Relaxed point defects in TaV2C (Cmcm)

Each is one defect in a periodic cell, named by the atoms that it adds and removes. Nearby atoms may have rearranged, and its site needn't be the most stable one. Unless it was free, the lattice is the bulk crystal's, which may come from another functional.

Br in place of one C atom (BrC15Ta16V32), relaxed in r2SCAN:
64
Lattice="6.1544 0 -6.9348 6.1544 0 6.9348 -6.1544 -8.8354 0" pbc="T T T"
Ta 0 -8.441 -5.201
C 1.537 -6.572 -5.201
Ta 4.632 -4.029 -5.201
C 6.154 -2.146 -5.201
V 0 -5.799 -3.861
V 3.092 -5.818 -3.852
V 4.623 -1.389 -3.862
V 7.686 -1.389 -3.862
V -1.537 -7.446 -3.081
V 1.537 -7.446 -3.081
V 3.086 -3.041 -3.068
V 6.154 -3.036 -3.086
C 4.608 -2.274 -1.761
C 7.701 -2.274 -1.761
Ta 6.154 -0.381 -1.761
C -3.077 -6.703 -1.734
C 0 -6.697 -1.738
C 3.077 -6.703 -1.734
Ta -1.542 -4.814 -1.727
Ta 1.542 -4.814 -1.727
Ta 4.612 -4.814 -1.74
C 1.547 -2.274 -1.707
Ta 3.077 -0.374 -1.734
Ta 9.232 -0.374 -1.734
V 6.154 -3.056 -0.481
V -4.618 -7.446 -0.387
V -1.535 -7.447 -0.401
V 1.535 -7.447 -0.401
V 4.618 -7.446 -0.387
V 0 -3.036 -0.382
V 3.069 -3.041 -0.399
V 9.24 -3.041 -0.399
V 4.516 -1.346 0.311
V 7.793 -1.346 0.311
V -3.062 -5.818 0.384
V 0 -5.799 0.384
V 3.062 -5.818 0.384
V 6.154 -5.799 0.393
V 1.531 -1.389 0.394
V 10.777 -1.389 0.394
Ta -3.092 -8.425 1.734
Ta 3.092 -8.425 1.734
Ta 0 -8.321 1.734
C -1.538 -6.559 1.734
C 1.538 -6.559 1.734
C 4.617 -6.572 1.734
Ta 4.518 -4.139 1.734
Ta 7.791 -4.139 1.734
Ta 1.522 -4.029 1.734
Br 6.154 -2.155 1.734
C 3.056 -2.118 1.734
C 9.253 -2.118 1.734
V 0 -5.799 3.084
V 3.062 -5.818 3.083
V 4.516 -1.346 3.157
V 7.793 -1.346 3.157
V -1.535 -7.447 3.868
V 1.535 -7.447 3.868
V 6.154 -3.056 3.948
V 3.069 -3.041 3.866
C 0 -6.697 5.205
Ta 1.542 -4.814 5.195
C 4.608 -2.274 5.228
Ta 6.154 -0.381 5.228
